Relaxed structures from a DFT study of Cu substituting for Co at the coincidence interface of Si-terminated CoSi2(111) with N-terminated WC-type TaN(0001)

They can include metastable forms and reference structures, such as a clean host or a free molecule. Learned potentials proposed many of the starting structures, and made any amorphous part.

A slab (Co34CuN48Si70Ta36), relaxed in r2SCAN with the first 45 atoms held:
189
Lattice="9.3964 3.255 0 -7.5171 6.51 0 0 0 36.38" pbc="T T F"
Ta 7.834 2.741 13.385
Ta 1.243 6.477 13.397
Ta -1.62 7.061 13.447
Ta -4.402 7.584 13.423
Ta 0.34 1.654 13.502
Ta 5.021 3.206 13.506
Ta 2.19 3.766 13.502
Ta -0.641 4.386 13.514
Ta -3.502 4.877 13.504
Ta 6.88 5.431 13.491
Ta 4.037 5.917 13.502
Ta 3.084 8.672 13.487
N -1.221 1.073 14.719
N 1.466 8.096 14.665
N -2.223 3.815 14.759
N 5.325 4.849 14.752
N -0.349 6.086 14.77
N -5.903 7.038 14.83
N 4.295 7.526 14.759
N -1.121 8.677 14.821
N 3.455 2.626 14.873
N 0.604 3.313 14.901
N 2.375 5.402 14.858
N -3.159 6.54 14.853
Si 0.085 7.573 15.648
Si -4.241 7.507 15.932
Si 1.646 4.193 16.083
Si -0.588 0.895 16.301
Si -2.207 4.074 16.448
Si 5.314 4.475 16.415
Si 3.679 7.435 16.369
Co -2.213 6.383 16.715
Co -6.064 6.495 16.767
Co 6.92 2.899 16.895
Co 3.489 3.047 16.857
Co 1.75 6.306 16.904
Co -0.223 3.015 17.001
Co 5.385 6.49 17.513
Si -0.274 5.268 17.642
Si -4.089 5.486 17.621
Si 1.522 8.485 17.634
Si -2.158 1.924 17.802
Si 5.203 1.877 17.822
Si 1.625 2.029 17.787
Si 3.479 5.184 17.825
Cu 3.743 4.346 5.415
N 1.535 0.554 6.5
N 6.23 2.183 6.508
N 3.426 2.718 6.466
N 0.624 3.276 6.526
N -2.22 3.809 6.513
N 8.12 4.345 6.503
N 5.306 4.885 6.473
N 2.489 5.429 6.46
N -0.335 5.965 6.495
N -3.154 6.514 6.5
N 4.353 7.581 6.523
N 1.549 8.144 6.486
Ta 1.239 6.501 7.544
Ta 3.112 1.084 7.566
Ta 0.287 1.634 7.577
Ta -0.649 4.327 7.583
Ta -3.473 4.881 7.582
Ta 6.871 5.424 7.581
Ta -1.581 7.048 7.56
Ta 3.121 8.681 7.568
Ta 0.294 9.212 7.554
Ta 4.994 3.25 7.653
Ta 2.18 3.791 7.657
Ta 4.059 5.959 7.66
N 1.547 0.537 9.141
N 6.24 2.169 9.139
N 3.429 2.707 9.146
N 8.129 4.349 9.142
N 2.493 5.415 9.142
N -0.335 5.959 9.132
N -3.156 6.498 9.14
N 1.548 8.133 9.123
N 0.613 3.254 9.161
N -2.21 3.792 9.155
N 5.309 4.878 9.153
N 4.368 7.581 9.158
Ta 7.815 2.715 10.534
Ta 1.233 6.504 10.534
Ta -1.588 7.046 10.546
Ta -4.405 7.585 10.55
Ta 0.297 1.629 10.568
Ta 4.997 3.251 10.577
Ta 2.176 3.79 10.58
Ta -0.648 4.338 10.574
Ta -3.467 4.873 10.574
Ta 6.876 5.427 10.574
Ta 4.056 5.959 10.586
Ta 3.113 8.674 10.555
N 1.55 8.131 11.95
N 1.539 0.534 11.999
N -1.254 1.104 11.988
N 3.439 2.705 12.008
N 0.61 3.266 12.025
N -2.214 3.808 12.027
N 5.313 4.867 12.026
N 2.489 5.403 11.997
N -0.342 5.971 11.977
N -3.157 6.495 11.99
N 4.35 7.585 12.021
N -1.266 8.673 11.977
Si 7.142 2.966 19.211
Si -2.169 6.249 19.15
Si -6 6.285 19.153
Si 1.558 6.266 19.194
Si -0.305 3.003 19.267
Si 3.429 3.008 19.251
Si 5.277 6.145 19.614
Co -4.085 5.13 19.863
Co 1.533 8.434 19.931
Co 1.576 1.89 20.03
Co 5.276 1.868 20.041
Co -0.325 5.183 19.956
Co 3.376 5.133 20.093
Co 7.211 5.125 20.057
Si -0.299 0.808 20.789
Si 5.301 4.006 20.848
Si -2.177 4.089 20.785
Si 1.505 4.056 20.811
Si -4.098 7.28 20.794
Si -0.33 7.331 20.78
Si 3.384 7.358 20.78
Si 1.547 1.887 22.335
Si 5.305 1.876 22.348
Si -4.096 5.144 22.261
Si -0.336 5.152 22.302
Si 1.542 8.409 22.284
Si 3.411 5.136 22.373
Si 7.179 5.134 22.36
Co -0.335 0.798 23.077
Co -2.226 4.066 23.072
Co 1.529 4.055 23.1
Co 5.295 4.05 23.118
Co -4.094 7.292 23.085
Co -0.316 7.312 23.081
Co 3.422 7.327 23.065
Si -0.352 2.97 23.847
Si -5.978 6.228 23.845
Si -2.205 6.228 23.836
Si 3.413 2.955 23.866
Si 7.185 2.964 23.853
Si 1.549 6.23 23.858
Si 5.297 6.235 23.853
Si -0.339 0.795 25.382
Si -2.23 4.042 25.386
Si 5.303 4.037 25.394
Si 1.529 4.051 25.383
Si -4.097 7.32 25.395
Si -0.318 7.297 25.392
Si 3.429 7.316 25.363
Co -0.341 2.963 26.147
Co -5.975 6.22 26.146
Co -2.212 6.22 26.133
Co 3.408 2.985 26.18
Co 7.182 2.959 26.153
Co 1.573 6.214 26.172
Co 5.284 6.201 26.169
Si 1.534 1.868 26.927
Si 5.297 1.868 26.92
Si -4.084 5.134 26.909
Si -0.339 5.139 26.915
Si 3.424 5.132 26.933
Si 7.188 5.13 26.92
Si 1.541 8.395 26.924
Si -0.352 2.955 28.441
Si 7.191 2.951 28.444
Si -5.974 6.229 28.44
Si -2.215 6.214 28.44
Si 3.404 3.006 28.463
Si 1.588 6.207 28.454
Si 5.266 6.181 28.454
Co 1.563 1.885 29.221
Co 5.238 1.89 29.213
Co -4.079 5.067 29.201
Co 7.15 5.146 29.215
Co -0.287 5.175 29.208
Co 1.54 8.355 29.219
Si -2.149 4.077 29.845
Si -4.105 7.226 29.847
Si -0.342 0.79 29.861
Si 1.432 3.983 29.871
Si 5.402 3.978 29.866
Si -0.397 7.344 29.851
Si 3.427 7.426 29.865
